Relaxed structures from a DFT study of the etch step (*O)SiF3 + HF(g) + H2O(g) → *OH + H2O(g) + SiF4(g) (HF breaking the last Si-O back bond, with H2O as the proton's relay; once the site has reacted with 2 HF) on amorphous SiO2 with 1.4 free OH per nm²

They can include metastable forms, forms that only their symmetry keeps from distorting, and reference structures, such as a clean host or a free molecule. Many lattices were held, and may come from another functional. Learned potentials proposed many of the starting structures, and made any amorphous part.

A slab (4 F, 12 H, 58 O and 29 Si atoms), relaxed in r2SCAN+rVV10 with the first 34 atoms held:
103
Lattice="12.0481 0 0 -0.1842 12.0409 0 0 0 27.5" pbc="T T F"
H 6.495 8.504 6
H 1.397 2.37 6.221
H 5.891 4.253 6.189
H 11.44 11.547 6.235
O 0.269 11.591 6.618
O 0.771 2.226 6.933
O 8.161 3.645 7.092
H 10.633 4.226 7.212
Si 6.606 3.958 7.436
Si 6.571 8.685 7.449
Si 0.771 0.764 7.654
O 7.192 10.182 7.743
H 2.94 4.14 7.884
Si 9.444 3.98 8.027
O 5.941 2.668 8.148
O 7.549 7.546 8.092
O 5.076 8.57 8.086
O 2.237 0.405 8.21
O 6.488 5.182 8.481
O 9.145 0.083 8.704
O 11.695 0.874 8.784
O 9.067 5.368 8.81
O 3.884 10.753 8.875
O 9.703 2.679 8.951
Si 7.654 6.183 8.968
Si 7.948 10.878 9
Si 3.326 0.06 9.347
Si 10.2 1.178 9.301
Si 4.285 9.267 9.312
O 8.806 9.659 9.647
O 2.968 8.441 9.835
O 6.863 11.426 10.101
O 5.329 9.28 10.562
O 2.308 11.819 10.685
Si 3.01 4.278 9.361
O 3.018 5.875 9.493
O 4.477 1.144 9.643
Si 5.368 2.482 9.659
O 4.394 3.712 10.013
O 1.797 3.605 10.228
O 7.243 6.573 10.451
Si 2.839 7.024 10.588
O 6.571 2.417 10.778
O 10.323 1.036 10.888
Si 9.177 9.451 11.229
O 1.382 6.789 11.278
O 4.125 7.034 11.591
O 10.638 10.027 11.593
O 9.049 3.145 11.671
Si 7.068 11.492 11.695
O 11.744 3.138 11.75
Si 1.314 3.311 11.76
O 9.007 7.944 11.759
Si 7.673 7.01 11.938
Si 5.018 8.365 11.918
Si 10.412 2.266 11.954
Si 7.614 2.498 12.008
O 8.084 10.321 12.059
Si 2.024 0.274 12.168
O 8.051 0.831 12.323
O 2.015 1.916 12.262
O 6.441 7.914 12.533
O 0.319 11.828 12.471
O 5.745 11.568 12.6
O 1.63 4.626 12.698
O 7.965 5.636 12.667
Si 1.138 6.198 12.784
O 4.097 9.267 12.881
Si 11.321 10.678 12.92
O 2.837 11.621 13.256
O 10.296 1.574 13.384
O 7.021 3.004 13.402
O 11.703 6.265 13.47
H 8.223 5.439 13.58
O 0.119 9.492 13.638
O 1.949 7.329 13.651
Si 9.146 0.469 13.925
O 10.078 11.236 13.88
Si 3.531 10.318 13.96
Si 5.99 11.706 14.245
Si 1.22 8.573 14.44
O 7.599 11.346 14.421
O 5.949 1.15 14.812
Si 7.101 2.305 14.897
O 2.419 9.57 14.887
O 4.822 10.771 14.859
O 8.542 1.546 15.029
F 8.82 4.966 15.059
Si 11.394 6.584 15.072
F 7.174 6.674 15.208
O 9.878 7.106 15.297
H 8.244 10.382 15.346
H 9.686 9.672 15.417
O 0.326 7.81 15.559
H 11.189 4.515 15.885
O 11.745 5.294 15.977
Si 8.546 6.388 15.971
O 8.909 9.872 15.964
O 6.755 3.27 16.114
H 8.574 8.983 16.393
H 7.422 3.873 16.461
F 8.29 7.769 16.964
F 8.501 5.473 17.289

A slab (4 F, 12 H, 58 O and 29 Si atoms), relaxed in r2SCAN+rVV10 with the first 34 atoms held:
103
Lattice="12.0481 0 0 -0.1842 12.0409 0 0 0 27.5" pbc="T T F"
H 6.495 8.504 6
H 1.397 2.37 6.221
H 5.891 4.253 6.189
H 11.44 11.547 6.235
O 0.269 11.591 6.618
O 0.771 2.226 6.933
O 8.161 3.645 7.092
H 10.633 4.226 7.212
Si 6.606 3.958 7.436
Si 6.571 8.685 7.449
Si 0.771 0.764 7.654
O 7.192 10.182 7.743
H 2.94 4.14 7.884
Si 9.444 3.98 8.027
O 5.941 2.668 8.148
O 7.549 7.546 8.092
O 5.076 8.57 8.086
O 2.237 0.405 8.21
O 6.488 5.182 8.481
O 9.145 0.083 8.704
O 11.695 0.874 8.784
O 9.067 5.368 8.81
O 3.884 10.753 8.875
O 9.703 2.679 8.951
Si 7.654 6.183 8.968
Si 7.948 10.878 9
Si 3.326 0.06 9.347
Si 10.2 1.178 9.301
Si 4.285 9.267 9.312
O 8.806 9.659 9.647
O 2.968 8.441 9.835
O 6.863 11.426 10.101
O 5.329 9.28 10.562
O 2.308 11.819 10.685
Si 2.994 4.27 9.356
O 3.029 5.87 9.467
O 4.48 1.142 9.641
Si 5.359 2.488 9.652
O 4.374 3.707 10.012
O 1.776 3.595 10.214
O 7.317 6.463 10.514
Si 2.862 7.014 10.568
O 6.574 2.472 10.746
O 10.326 1.047 10.889
Si 9.192 9.493 11.228
O 1.415 6.774 11.262
O 4.156 7.02 11.564
O 10.637 10.091 11.596
O 9.059 3.168 11.677
O 9.047 7.974 11.722
Si 7.065 11.512 11.69
O 11.762 3.11 11.803
Si 1.332 3.288 11.761
Si 5.025 8.361 11.908
Si 10.406 2.259 11.975
Si 7.621 2.498 11.971
Si 7.737 7.037 11.963
O 8.079 10.333 12.057
Si 2.028 0.264 12.174
O 8.012 0.862 12.25
O 2.058 1.906 12.255
O 6.458 7.921 12.517
O 0.314 11.864 12.498
O 5.729 11.548 12.585
O 1.708 4.602 12.675
Si 1.189 6.164 12.758
O 4.107 9.232 12.899
Si 11.319 10.702 12.947
O 8.072 5.856 12.985
O 2.835 11.588 13.255
O 10.245 1.56 13.398
O 7.011 3.018 13.361
O 11.742 6.188 13.383
O 0.164 9.497 13.569
H 8.705 6.032 13.707
O 1.96 7.3 13.655
O 10.093 11.236 13.929
Si 9.143 0.44 14.009
Si 3.527 10.29 13.969
Si 5.991 11.706 14.223
Si 1.196 8.551 14.41
O 7.606 11.408 14.377
H 7.335 8.366 14.57
H 8.17 9.659 14.673
O 5.913 1.157 14.781
Si 7.075 2.304 14.838
O 8.151 8.723 14.941
O 2.412 9.53 14.889
O 4.83 10.761 14.851
Si 11.368 6.499 14.969
O 9.773 6.739 15.046
H 9.311 7.624 15.016
O 8.514 1.587 15.056
O 0.221 7.787 15.465
O 11.779 5.222 15.865
O 6.778 3.353 16.023
F 7.191 6.138 15.967
H 5.857 3.522 16.24
H 11.068 4.695 16.24
F 9.122 4.58 16.835
Si 8.038 5.66 17.191
F 8.762 6.882 17.84
F 7.063 5.068 18.263

A slab (4 F, 12 H, 58 O and 29 Si atoms), relaxed in r2SCAN+rVV10 with the first 34 atoms held:
103
Lattice="12.0481 0 0 -0.1842 12.0409 0 0 0 27.5" pbc="T T F"
H 6.495 8.504 6
H 1.397 2.37 6.221
H 5.891 4.253 6.189
H 11.44 11.547 6.235
O 0.269 11.591 6.618
O 0.771 2.226 6.933
O 8.161 3.645 7.092
H 10.633 4.226 7.212
Si 6.606 3.958 7.436
Si 6.571 8.685 7.449
Si 0.771 0.764 7.654
O 7.192 10.182 7.743
H 2.94 4.14 7.884
Si 9.444 3.98 8.027
O 5.941 2.668 8.148
O 7.549 7.546 8.092
O 5.076 8.57 8.086
O 2.237 0.405 8.21
O 6.488 5.182 8.481
O 9.145 0.083 8.704
O 11.695 0.874 8.784
O 9.067 5.368 8.81
O 3.884 10.753 8.875
O 9.703 2.679 8.951
Si 7.654 6.183 8.968
Si 7.948 10.878 9
Si 3.326 0.06 9.347
Si 10.2 1.178 9.301
Si 4.285 9.267 9.312
O 8.806 9.659 9.647
O 2.968 8.441 9.835
O 6.863 11.426 10.101
O 5.329 9.28 10.562
O 2.308 11.819 10.685
Si 2.925 4.273 9.364
O 2.942 5.871 9.504
Si 5.334 2.525 9.644
O 4.483 1.151 9.656
O 4.305 3.709 9.999
O 1.707 3.604 10.243
O 7.354 6.455 10.516
Si 2.843 7.031 10.597
O 6.567 2.684 10.695
O 10.324 1.049 10.896
Si 9.242 9.516 11.224
O 1.412 6.817 11.347
O 4.146 7.036 11.578
O 10.736 10.017 11.569
O 9.046 8 11.734
Si 7.13 11.556 11.679
O 9.094 3.194 11.804
Si 1.304 3.27 11.798
Si 7.591 2.546 11.931
O 11.746 3.047 11.93
Si 5.038 8.371 11.911
Si 7.739 7.064 11.961
O 7.921 0.966 12.062
Si 10.385 2.176 12.061
O 8.207 10.435 12.055
Si 2.08 0.261 12.189
O 2.079 1.907 12.269
O 6.462 7.91 12.5
O 0.388 11.817 12.525
O 1.667 4.597 12.718
O 5.851 11.476 12.653
H 8.606 5.173 12.764
Si 1.227 6.175 12.831
O 4.151 9.254 12.915
Si 11.421 10.611 12.932
O 8.051 5.912 13.047
O 6.986 3.095 13.319
O 2.933 11.63 13.259
O 10.276 1.412 13.465
O 11.783 6.243 13.518
O 0.332 9.405 13.495
O 2.072 7.245 13.74
Si 3.659 10.354 13.984
O 10.257 11.075 13.976
Si 6.143 11.726 14.263
Si 9.378 0.354 14.41
Si 1.38 8.576 14.424
O 7.756 11.472 14.475
O 6.021 1.188 14.776
Si 7.12 2.398 14.801
F 7.649 8.677 14.847
O 9.935 7.49 14.939
O 2.549 9.581 14.914
O 4.947 10.803 14.89
Si 11.395 6.798 15.008
O 8.561 1.736 15.101
O 0.426 7.883 15.56
H 6.328 4.287 15.681
Si 8.789 8.185 15.792
O 6.812 3.499 15.938
H 10.868 4.789 15.897
O 10.043 0.109 16.103
O 11.381 5.578 16.101
H 9.934 11.195 16.309
F 9.339 9.464 16.56
H 9.467 0.556 16.742
F 8.138 7.226 16.841
H 11.004 6.457 17.576
F 10.701 7.216 18.042

A slab (4 F, 12 H, 58 O and 29 Si atoms), relaxed in r2SCAN+rVV10 with the first 34 atoms held:
103
Lattice="12.0481 0 0 -0.1842 12.0409 0 0 0 27.5" pbc="T T F"
H 6.495 8.504 6
H 1.397 2.37 6.221
H 5.891 4.253 6.189
H 11.44 11.547 6.235
O 0.269 11.591 6.618
O 0.771 2.226 6.933
O 8.161 3.645 7.092
H 10.633 4.226 7.212
Si 6.606 3.958 7.436
Si 6.571 8.685 7.449
Si 0.771 0.764 7.654
O 7.192 10.182 7.743
H 2.94 4.14 7.884
Si 9.444 3.98 8.027
O 5.941 2.668 8.148
O 7.549 7.546 8.092
O 5.076 8.57 8.086
O 2.237 0.405 8.21
O 6.488 5.182 8.481
O 9.145 0.083 8.704
O 11.695 0.874 8.784
O 9.067 5.368 8.81
O 3.884 10.753 8.875
O 9.703 2.679 8.951
Si 7.654 6.183 8.968
Si 7.948 10.878 9
Si 3.326 0.06 9.347
Si 10.2 1.178 9.301
Si 4.285 9.267 9.312
O 8.806 9.659 9.647
O 2.968 8.441 9.835
O 6.863 11.426 10.101
O 5.329 9.28 10.562
O 2.308 11.819 10.685
Si 2.944 4.277 9.36
O 2.981 5.875 9.493
Si 5.336 2.517 9.639
O 4.483 1.147 9.655
O 4.321 3.708 10.003
O 1.727 3.61 10.232
O 7.338 6.459 10.518
Si 2.853 7.028 10.59
O 6.577 2.646 10.68
O 10.314 1.023 10.896
Si 9.236 9.508 11.226
O 1.413 6.807 11.311
O 4.147 7.042 11.583
O 10.731 10.012 11.559
O 9.104 3.162 11.737
O 9.036 7.998 11.75
Si 7.13 11.551 11.677
Si 1.311 3.278 11.783
Si 7.612 2.549 11.905
O 11.757 3.043 11.875
Si 5.033 8.381 11.916
Si 10.399 2.182 12.034
Si 7.734 7.056 11.969
O 7.886 0.961 12.135
O 8.213 10.443 12.064
Si 2.064 0.268 12.181
O 2.081 1.913 12.262
O 6.461 7.927 12.502
O 0.365 11.833 12.505
O 5.845 11.428 12.638
O 1.659 4.605 12.704
Si 1.202 6.183 12.799
O 4.144 9.259 12.926
Si 11.398 10.629 12.916
O 8.131 5.93 13.046
H 7.598 5.131 13.155
O 7.005 3.2 13.266
O 2.899 11.625 13.26
O 11.754 6.272 13.445
O 10.304 1.455 13.459
O 0.298 9.44 13.519
O 2.044 7.261 13.706
O 10.212 11.112 13.935
Si 3.617 10.348 13.989
Si 6.087 11.747 14.232
Si 9.383 0.417 14.393
Si 1.335 8.564 14.421
O 5.97 1.244 14.634
O 7.697 11.478 14.586
Si 7.082 2.437 14.735
O 9.899 7.532 14.846
O 2.513 9.567 14.916
O 4.896 10.847 14.892
O 8.516 1.773 15.01
Si 11.333 6.766 14.951
F 7.551 8.615 15.123
O 0.376 7.844 15.531
Si 8.872 8.207 15.849
O 6.78 3.508 15.898
H 5.947 3.984 15.902
H 10.624 4.846 15.871
O 11.268 5.546 16.003
O 10.083 0.21 16.054
H 10.254 11.345 16.125
H 7.576 11.445 16.232
F 9.503 9.517 16.483
H 9.373 0.295 16.739
F 8.503 7.266 17.047
F 7.659 11.665 17.165

A slab (10 H, 57 O and 28 Si atoms), relaxed in r2SCAN+rVV10 with the first 34 atoms held:
95
Lattice="12.0481 0 0 -0.1842 12.0409 0 0 0 27.5" pbc="T T F"
H 6.495 8.504 6
H 1.397 2.37 6.221
H 5.891 4.253 6.189
H 11.44 11.547 6.235
O 0.269 11.591 6.618
O 0.771 2.226 6.933
O 8.161 3.645 7.092
H 10.633 4.226 7.212
Si 6.606 3.958 7.436
Si 6.571 8.685 7.449
Si 0.771 0.764 7.654
O 7.192 10.182 7.743
H 2.94 4.14 7.884
Si 9.444 3.98 8.027
O 5.941 2.668 8.148
O 7.549 7.546 8.092
O 5.076 8.57 8.086
O 2.237 0.405 8.21
O 6.488 5.182 8.481
O 9.145 0.083 8.704
O 11.695 0.874 8.784
O 9.067 5.368 8.81
O 3.884 10.753 8.875
O 9.703 2.679 8.951
Si 7.654 6.183 8.968
Si 7.948 10.878 9
Si 3.326 0.06 9.347
Si 10.2 1.178 9.301
Si 4.285 9.267 9.312
O 8.806 9.659 9.647
O 2.968 8.441 9.835
O 6.863 11.426 10.101
O 5.329 9.28 10.562
O 2.308 11.819 10.685
Si 2.929 4.276 9.358
O 2.962 5.874 9.49
O 4.485 1.15 9.654
Si 5.335 2.525 9.656
O 4.309 3.714 9.995
O 1.711 3.602 10.229
O 7.346 6.441 10.522
Si 2.853 7.026 10.591
O 6.519 2.677 10.778
O 10.338 1.053 10.884
Si 9.209 9.527 11.239
O 1.425 6.809 11.329
O 4.162 7.03 11.568
O 9.075 3.215 11.713
O 9.049 7.997 11.711
O 10.65 10.1 11.674
Si 7.078 11.548 11.679
Si 1.314 3.279 11.789
O 11.748 3.071 11.906
Si 5.038 8.369 11.914
O 7.939 0.934 12.04
Si 10.379 2.224 11.999
Si 7.608 2.521 11.962
Si 7.741 7.073 11.951
O 8.111 10.383 12.053
Si 2.059 0.261 12.188
O 2.076 1.907 12.257
O 6.468 7.908 12.52
O 0.354 11.855 12.541
O 5.778 11.55 12.633
O 1.7 4.597 12.697
H 8.618 5.176 12.757
Si 1.216 6.167 12.814
O 4.148 9.246 12.919
Si 11.4 10.662 13.014
O 8.103 5.939 13.057
O 2.886 11.6 13.262
O 10.161 1.448 13.377
O 7.184 2.996 13.448
O 11.767 6.215 13.437
O 0.298 9.451 13.532
O 2.034 7.253 13.731
Si 3.604 10.322 13.991
O 10.284 11.184 14.131
Si 9.297 0.324 14.242
O 7.717 11.412 14.347
Si 6.097 11.718 14.253
H 9.168 6.805 14.446
Si 1.301 8.546 14.448
O 6.096 1.16 14.87
Si 7.286 2.281 14.936
O 9.836 7.298 14.949
O 2.505 9.54 14.92
O 4.902 10.802 14.876
Si 11.32 6.671 14.965
O 8.687 1.494 15.266
O 0.305 7.833 15.519
H 6.572 4.184 15.836
O 11.463 5.314 15.842
O 7.074 3.399 16.07
H 11.112 5.303 16.734

A slab (10 H, 57 O and 28 Si atoms), relaxed in r2SCAN+rVV10 with the first 34 atoms held:
95
Lattice="12.0481 0 0 -0.1842 12.0409 0 0 0 27.5" pbc="T T F"
H 6.495 8.504 6
H 1.397 2.37 6.221
H 5.891 4.253 6.189
H 11.44 11.547 6.235
O 0.269 11.591 6.618
O 0.771 2.226 6.933
O 8.161 3.645 7.092
H 10.633 4.226 7.212
Si 6.606 3.958 7.436
Si 6.571 8.685 7.449
Si 0.771 0.764 7.654
O 7.192 10.182 7.743
H 2.94 4.14 7.884
Si 9.444 3.98 8.027
O 5.941 2.668 8.148
O 7.549 7.546 8.092
O 5.076 8.57 8.086
O 2.237 0.405 8.21
O 6.488 5.182 8.481
O 9.145 0.083 8.704
O 11.695 0.874 8.784
O 9.067 5.368 8.81
O 3.884 10.753 8.875
O 9.703 2.679 8.951
Si 7.654 6.183 8.968
Si 7.948 10.878 9
Si 3.326 0.06 9.347
Si 10.2 1.178 9.301
Si 4.285 9.267 9.312
O 8.806 9.659 9.647
O 2.968 8.441 9.835
O 6.863 11.426 10.101
O 5.329 9.28 10.562
O 2.308 11.819 10.685
Si 2.932 4.276 9.358
O 2.962 5.875 9.489
O 4.485 1.15 9.655
Si 5.338 2.524 9.659
O 4.312 3.714 9.994
O 1.714 3.605 10.231
O 7.344 6.441 10.521
Si 2.853 7.026 10.591
O 6.517 2.673 10.788
O 10.343 1.057 10.884
Si 9.207 9.527 11.239
O 1.423 6.806 11.329
O 4.161 7.03 11.568
O 9.073 3.218 11.713
O 9.052 7.996 11.708
O 10.648 10.103 11.673
Si 7.078 11.548 11.68
Si 1.315 3.28 11.789
O 11.748 3.079 11.906
Si 7.743 7.072 11.948
Si 5.039 8.367 11.914
O 7.951 0.93 12.034
Si 10.379 2.23 11.996
Si 7.609 2.516 11.972
O 8.105 10.377 12.054
Si 2.06 0.26 12.188
O 2.071 1.906 12.258
O 6.472 7.911 12.515
O 0.357 11.849 12.544
O 5.778 11.562 12.633
O 1.701 4.595 12.704
H 8.613 5.165 12.734
Si 1.217 6.168 12.816
O 4.15 9.247 12.915
O 8.122 5.938 13.047
Si 11.398 10.66 13.015
O 2.89 11.602 13.261
O 10.168 1.454 13.376
O 7.2 2.978 13.464
O 11.778 6.202 13.463
O 0.288 9.444 13.538
O 2.039 7.255 13.727
Si 3.607 10.322 13.988
O 10.283 11.188 14.128
Si 9.299 0.331 14.237
O 7.717 11.423 14.342
Si 6.095 11.722 14.254
H 9.186 6.802 14.368
Si 1.304 8.545 14.446
O 6.085 1.156 14.887
O 9.827 7.271 14.929
O 2.504 9.543 14.915
O 4.905 10.798 14.874
Si 7.274 2.271 14.956
Si 11.315 6.675 14.991
O 8.695 1.499 15.267
O 0.323 7.823 15.527
O 11.329 5.396 15.991
O 6.939 3.345 16.098
H 0.125 5.03 16.264
H 7.634 3.923 16.421

A slab (10 H, 57 O and 28 Si atoms), relaxed in r2SCAN+rVV10 with the first 34 atoms held:
95
Lattice="12.0481 0 0 -0.1842 12.0409 0 0 0 27.5" pbc="T T F"
H 6.495 8.504 6
H 1.397 2.37 6.221
H 5.891 4.253 6.189
H 11.44 11.547 6.235
O 0.269 11.591 6.618
O 0.771 2.226 6.933
O 8.161 3.645 7.092
H 10.633 4.226 7.212
Si 6.606 3.958 7.436
Si 6.571 8.685 7.449
Si 0.771 0.764 7.654
O 7.192 10.182 7.743
H 2.94 4.14 7.884
Si 9.444 3.98 8.027
O 5.941 2.668 8.148
O 7.549 7.546 8.092
O 5.076 8.57 8.086
O 2.237 0.405 8.21
O 6.488 5.182 8.481
O 9.145 0.083 8.704
O 11.695 0.874 8.784
O 9.067 5.368 8.81
O 3.884 10.753 8.875
O 9.703 2.679 8.951
Si 7.654 6.183 8.968
Si 7.948 10.878 9
Si 3.326 0.06 9.347
Si 10.2 1.178 9.301
Si 4.285 9.267 9.312
O 8.806 9.659 9.647
O 2.968 8.441 9.835
O 6.863 11.426 10.101
O 5.329 9.28 10.562
O 2.308 11.819 10.685
Si 2.934 4.272 9.359
O 2.953 5.871 9.494
O 4.484 1.151 9.656
Si 5.342 2.524 9.659
O 4.314 3.714 9.997
O 1.718 3.594 10.231
O 7.344 6.463 10.52
Si 2.854 7.025 10.591
O 6.525 2.665 10.78
O 10.347 1.024 10.881
Si 9.217 9.528 11.233
O 1.427 6.811 11.339
O 4.163 7.028 11.568
O 9.09 3.171 11.696
O 9.055 8.011 11.744
O 10.671 10.088 11.657
Si 7.084 11.55 11.679
Si 1.316 3.267 11.788
O 11.757 3.045 11.907
Si 5.038 8.37 11.91
Si 10.382 2.201 11.992
Si 7.618 2.535 11.969
Si 7.745 7.066 11.96
O 7.928 0.933 12.076
O 8.144 10.41 12.052
Si 2.073 0.259 12.19
O 2.085 1.902 12.265
O 6.474 7.944 12.503
O 5.787 11.516 12.638
O 0.374 11.836 12.555
O 1.696 4.587 12.7
Si 1.224 6.158 12.818
O 4.13 9.237 12.911
O 8.095 5.902 13.008
Si 11.409 10.651 13
O 2.901 11.603 13.266
O 10.195 1.406 13.37
O 7.167 2.987 13.453
O 11.782 6.208 13.47
O 0.273 9.42 13.547
H 8.679 6.182 13.734
O 2.044 7.241 13.74
Si 3.609 10.316 13.987
O 10.274 11.138 14.12
Si 9.294 0.302 14.218
Si 6.104 11.692 14.256
Si 1.313 8.536 14.446
O 7.723 11.376 14.368
H 9.643 8.113 14.767
O 6.102 1.134 14.873
Si 7.286 2.264 14.924
O 9.798 7.176 14.925
O 2.499 9.544 14.917
O 4.908 10.776 14.88
Si 11.347 6.654 14.998
O 8.694 1.481 15.238
O 0.323 7.819 15.532
H 6.532 4.115 15.892
O 11.428 5.407 16.013
O 7.1 3.365 16.082
H 10.682 4.81 16.105
